Relaxed structures: PbSnO3/CaSnO3 on GdScO3(001)

Each layer is strained to the substrate's lattice, and an alloy is one ordered cell. In a superlattice, the layers' middles were held while the interfaces relaxed.

A superlattice of the two layers (Ca11O72Pb13Sn24), relaxed in r2SCAN:
120
Lattice="5.601 0 0 0 5.601 0 0 -0.2089 49.0288" pbc="T T T"
O 3.931 1.134 0.323
O 4.47 3.934 0.323
O 0.53 0.19 1.983
Ca 5.562 2.538 1.952
O 2.27 2.99 1.983
Ca 2.839 5.339 1.952
O 3.91 1.118 3.517
O 4.491 3.919 3.517
Sn 5.591 -0.001 3.953
Sn 2.81 2.799 3.953
O 1.118 1.671 4.366
O 1.683 4.472 4.366
Ca 2.732 0.269 5.918
O 3.379 2.589 5.923
Ca 0.068 3.07 5.918
O 5.022 5.389 5.923
O 1.119 1.673 7.471
O 1.682 4.473 7.471
Sn 0 0 7.895
Sn 2.8 2.8 7.895
O 3.919 1.128 8.319
O 4.482 3.928 8.319
O 0.574 0.209 9.868
Ca 5.538 2.53 9.868
O 2.226 3.01 9.868
Ca 2.864 5.331 9.868
O 3.919 1.128 11.418
O 4.482 3.928 11.418
Sn 0 0 11.842
Sn 2.8 2.8 11.842
O 1.119 1.673 12.266
O 1.682 4.473 12.266
Ca 2.737 0.27 13.816
O 3.375 2.591 13.816
Ca 0.063 3.071 13.816
O 5.027 5.392 13.816
O 1.12 1.67 15.354
O 1.682 4.475 15.375
Sn 5.597 0.006 15.789
Sn 2.8 2.797 15.788
O 3.914 1.124 16.215
O 4.481 3.93 16.223
O 0.56 0.221 17.762
Ca 5.534 2.555 17.793
O 2.234 2.987 17.757
Ca 2.854 5.318 17.762
O 3.914 1.14 19.333
O 4.439 3.958 19.355
Sn 5.599 0.012 19.732
Sn 2.772 2.781 19.741
O 1.039 1.739 20.129
O 1.648 4.457 20.053
Pb 2.791 0.105 21.782
O 3.272 2.783 21.762
Ca 0.022 3.039 21.815
O 5.246 5.42 21.772
O 1.099 1.707 23.531
O 1.643 4.436 23.596
Sn 5.591 0.019 23.821
Sn 2.824 2.797 23.807
O 4.503 3.911 24.003
O 3.924 1.122 24.064
O 0.263 -0.011 25.91
Pb 0.039 2.77 25.902
O 2.553 2.779 25.908
Pb 2.767 -0.043 25.951
O 4.483 1.628 27.904
O 3.932 4.428 27.914
Sn 0.014 -0.047 28.013
Sn 2.797 2.752 28.01
O 1.706 1.055 28.121
O 1.114 3.864 28.129
Pb 2.863 -0.057 30.121
O 5.407 -0.044 30.115
O 3.001 2.717 30.115
Pb 5.542 2.727 30.117
O 1.106 1.613 32.134
O 1.695 4.414 32.134
Sn 0 -0.08 32.218
Sn 2.8 2.72 32.218
O 3.906 1.027 32.301
O 4.495 3.827 32.301
O 0.194 -0.096 34.319
Pb 2.741 -0.096 34.319
Pb 0.059 2.704 34.319
O 2.607 2.704 34.319
O 4.495 1.581 36.336
O 3.906 4.381 36.336
Sn 0 -0.112 36.42
Sn 2.8 2.688 36.42
O 1.695 0.995 36.504
O 1.106 3.795 36.504
Pb 2.86 -0.129 38.522
O 5.407 -0.129 38.522
O 2.994 2.672 38.522
Pb 5.542 2.672 38.522
O 1.104 1.553 40.538
O 1.696 4.353 40.538
Sn 0.001 -0.142 40.624
Sn 2.8 2.659 40.624
O 3.906 0.965 40.707
O 4.495 3.765 40.707
O 0.198 -0.158 42.724
Pb 2.74 -0.15 42.72
O 2.602 2.642 42.724
Pb 0.06 2.651 42.72
O 4.492 1.521 44.706
O 3.909 4.322 44.706
Sn 5.59 -0.167 44.827
Sn 2.811 2.633 44.827
O 1.666 0.967 44.932
O 1.134 3.767 44.932
Pb 2.835 -0.177 46.906
O 5.335 -0.193 46.933
O 3.066 2.607 46.933
Pb 5.566 2.624 46.906
O 1.073 1.512 48.781
O 1.728 4.312 48.781
Sn 2.777 2.578 49.023
Sn 0.023 5.378 49.023
